Relaxed structures: R-3m PtTe(0001) on Cmc21 MoP2(010)

8 cells of PtTe(0001) on 7 of MoP2(010), with [4-510] along [10-2]; the film is strained by +2.9% and −1.4% in the plane and −0.7% along its normal. The learned potential PET-MAD placed the film on the substrate, for up to three pairs of terminations. DFT then relaxed up to 6 Å on each side of the interface, with the rest of the substrate held and the rest of the film rigid, and the same atoms of each slab alone.

The interface (42 Mo, 84 P, 32 Pt and 32 Te atoms), relaxed in r2SCAN+rVV10:
190
Lattice="3.1557 9.9801 0 -9.467 4.9901 0 0 0 43.2" pbc="T T F"
P -4.74 3.589 7.308
P -1.584 3.589 7.308
P -7.896 8.579 7.308
P -4.74 8.579 7.308
P -1.584 8.579 7.308
P 1.571 8.579 7.308
P -4.74 13.569 7.308
P -1.581 1.905 8.709
Mo -6.314 4.972 8.66
Mo -3.158 4.972 8.66
Mo -0.003 4.972 8.66
P -7.892 6.895 8.709
P -4.737 6.895 8.709
P -1.581 6.895 8.709
P 1.575 6.895 8.709
Mo -6.314 9.962 8.66
Mo -3.158 9.962 8.66
Mo -0.003 9.962 8.66
P -4.737 11.885 8.709
P -1.581 11.885 8.709
Mo -6.314 14.952 8.66
P -7.893 4.399 10.392
P -4.737 4.399 10.392
P -1.581 4.399 10.392
P -7.893 9.389 10.392
P -4.737 9.389 10.392
P -1.581 9.389 10.392
P 1.574 9.389 10.392
Mo -3.16 2.489 10.624
Mo -0.005 2.489 10.624
Mo -6.316 7.479 10.624
Mo -3.16 7.479 10.624
Mo -0.005 7.479 10.624
Mo -6.316 12.469 10.624
Mo -3.16 12.469 10.624
P -1.584 1.008 11.829
P -7.896 5.998 11.829
P -4.74 5.998 11.829
P -1.584 5.998 11.829
P 1.571 5.998 11.829
P -4.74 10.988 11.829
P -1.584 10.988 11.829
P -6.311 3.476 12.921
P -3.156 3.476 12.921
P 0 3.476 12.921
P -6.311 8.466 12.921
P -3.156 8.466 12.921
P 0 8.466 12.921
P -6.311 13.456 12.921
Mo -7.889 4.99 14.119
Mo -4.733 4.99 14.119
Mo -1.578 4.99 14.119
Mo 1.578 4.99 14.119
Mo -4.734 9.98 14.119
Mo -1.578 9.98 14.119
Mo 1.578 9.98 14.119
P -3.156 1.903 14.39
P 0 1.903 14.39
P -6.311 6.893 14.39
P -3.156 6.893 14.39
P 0 6.893 14.39
P -6.311 11.883 14.39
P -3.156 11.883 14.39
P -6.311 4.398 15.938
P -3.156 4.398 15.938
P 0 4.398 15.938
P -6.311 9.388 15.938
P -3.156 9.388 15.938
P 0 9.388 15.938
P -6.311 14.378 15.938
Mo -4.733 2.495 16.209
Mo -1.578 2.495 16.209
Mo -7.889 7.485 16.209
Mo -4.733 7.485 16.209
Mo -1.578 7.485 16.209
Mo 1.578 7.485 16.209
Mo -4.733 12.475 16.209
P 0 0.981 17.407
P -6.311 5.971 17.407
P -3.156 5.971 17.407
P 0 5.971 17.407
P -6.311 10.961 17.407
P -3.156 10.961 17.407
P 0 10.961 17.407
P -4.729 3.502 18.484
P -1.568 3.493 18.496
P -7.882 8.486 18.509
P -4.731 8.493 18.506
P -1.576 8.493 18.501
P 1.578 8.493 18.498
P -4.733 13.484 18.488
Mo 0 0.009 19.721
Mo -6.306 5.003 19.706
Mo -3.146 4.99 19.703
Mo 0.01 4.979 19.732
Mo -6.307 9.972 19.75
Mo -3.152 9.983 19.734
Mo -0.001 9.986 19.729
P -1.561 1.914 19.95
P -1.573 6.901 19.933
P 1.574 6.904 19.94
P -4.742 11.892 19.927
P -1.572 11.893 19.923
P -7.878 6.914 19.974
P -4.728 6.914 19.957
P -7.883 4.415 21.53
P -4.715 4.397 21.508
P -1.574 4.369 21.531
P -7.878 9.353 21.606
P -4.716 9.382 21.599
P -1.576 9.42 21.604
P 1.565 9.414 21.575
Mo -3.163 2.467 21.699
Mo -3.133 7.466 21.715
Mo -0.005 7.494 21.696
Mo -6.302 12.494 21.689
Mo -3.156 12.483 21.665
Mo 0.007 2.47 21.751
Mo -6.28 7.461 21.767
P -4.655 6.011 22.932
P -1.538 6.035 22.929
P 1.576 6.132 22.899
P -4.715 11.13 22.91
P -1.613 1.075 22.99
P -7.886 6.029 22.952
P -1.604 11.114 22.997
Te -0.657 3.321 25.257
Te -4.622 3.956 25.28
Te -6.246 7.698 25.336
Te -5.474 14.511 25.316
Te 0.096 10.113 25.39
Te -2.315 7.06 25.509
Te -3.74 10.725 25.495
Te 1.714 6.338 25.574
Pt -2.83 2.492 26.497
Pt -8.402 6.833 26.549
Pt -3.624 13.105 26.512
Pt -0.492 5.559 26.634
Pt -4.487 6.206 26.609
Pt 1.889 8.702 26.633
Pt -5.907 9.9 26.658
Pt -1.975 9.288 26.758
Pt -1.071 1.025 28.035
Pt -2.654 4.759 28.041
Pt -6.62 5.379 28.042
Pt -1.812 11.675 28.043
Pt -4.169 8.458 28.14
Pt -8.119 9.102 28.065
Pt -5.718 12.247 28.081
Pt -0.206 7.826 28.174
Te -0.833 3.312 29.24
Te -4.793 3.966 29.28
Te 1.628 6.393 29.326
Te -6.351 7.649 29.292
Te -0.05 10.191 29.307
Te -3.931 10.793 29.329
Te -5.592 14.555 29.285
Te -2.377 7.011 29.351
Te -2.963 2.494 32.083
Te -0.596 5.612 32.083
Te -4.541 6.236 32.083
Te -8.486 6.86 32.083
Te 1.77 8.731 32.083
Te -2.174 9.355 32.083
Te -6.119 9.979 32.083
Te -3.752 13.098 32.083
Pt -1.17 1.046 33.316
Pt 1.197 4.165 33.316
Pt -2.748 4.789 33.316
Pt -6.692 5.412 33.316
Pt -0.381 7.907 33.316
Pt -4.325 8.531 33.316
Pt -1.959 11.65 33.316
Pt -5.903 12.274 33.316
Pt -0.939 3.34 34.795
Pt -4.884 3.964 34.795
Pt 1.427 6.459 34.795
Pt -2.517 7.082 34.795
Pt -6.462 7.706 34.795
Pt -0.15 10.201 34.795
Pt -4.095 10.825 34.795
Pt -5.673 14.568 34.795
Te -3.089 2.516 36.007
Te -0.722 5.635 36.007
Te -4.667 6.259 36.007
Te -8.612 6.883 36.007
Te 1.644 8.754 36.007
Te -2.3 9.378 36.007
Te -6.245 10.001 36.007
Te -3.878 13.12 36.007

The strained slab of R-3m PtTe(0001) alone (32 Pt and 32 Te atoms), relaxed in r2SCAN+rVV10:
64
Lattice="3.1557 9.9801 0 -9.467 4.9901 0 0 0 24" pbc="T T F"
Te -0.667 3.296 6.706
Te -4.612 3.92 6.706
Te -8.556 4.544 6.706
Te 1.7 6.415 6.705
Te -2.245 7.039 6.706
Te -6.189 7.663 6.706
Te 0.122 10.158 6.705
Te -3.823 10.781 6.706
Pt -2.812 2.473 7.925
Pt -0.446 5.592 7.925
Pt -4.39 6.216 7.925
Pt -8.335 6.84 7.925
Pt 1.921 8.711 7.925
Pt -2.023 9.335 7.926
Pt -5.968 9.959 7.925
Pt -3.601 13.077 7.925
Pt -1.016 1.026 9.391
Pt -2.593 4.768 9.391
Pt -6.538 5.392 9.391
Pt -0.227 7.887 9.391
Pt -4.171 8.511 9.391
Pt -8.116 9.134 9.391
Pt -1.805 11.629 9.391
Pt -5.749 12.253 9.391
Te -0.791 3.321 10.63
Te -4.735 3.945 10.63
Te 1.576 6.44 10.63
Te -2.369 7.064 10.63
Te -6.313 7.688 10.63
Te -0.002 10.182 10.63
Te -3.947 10.806 10.63
Te -5.524 14.549 10.63
Te -2.892 2.487 13.357
Te -0.525 5.606 13.357
Te -4.47 6.23 13.357
Te -8.414 6.854 13.357
Te 1.842 8.725 13.357
Te -2.103 9.349 13.357
Te -6.048 9.972 13.357
Te -3.681 13.091 13.357
Pt -1.098 1.04 14.589
Pt 1.268 4.159 14.589
Pt -2.676 4.782 14.589
Pt -6.621 5.406 14.589
Pt -0.309 7.901 14.589
Pt -4.254 8.525 14.589
Pt -1.887 11.644 14.589
Pt -5.832 12.267 14.589
Pt -0.868 3.333 16.068
Pt -4.813 3.957 16.068
Pt 1.499 6.452 16.068
Pt -2.446 7.076 16.068
Pt -6.39 7.7 16.068
Pt -0.079 10.195 16.068
Pt -4.024 10.819 16.068
Pt -5.601 14.561 16.068
Te -3.018 2.51 17.28
Te -0.651 5.629 17.28
Te -4.596 6.252 17.28
Te -8.54 6.876 17.28
Te 1.716 8.748 17.28
Te -2.229 9.371 17.28
Te -6.174 9.995 17.28
Te -3.807 13.114 17.28
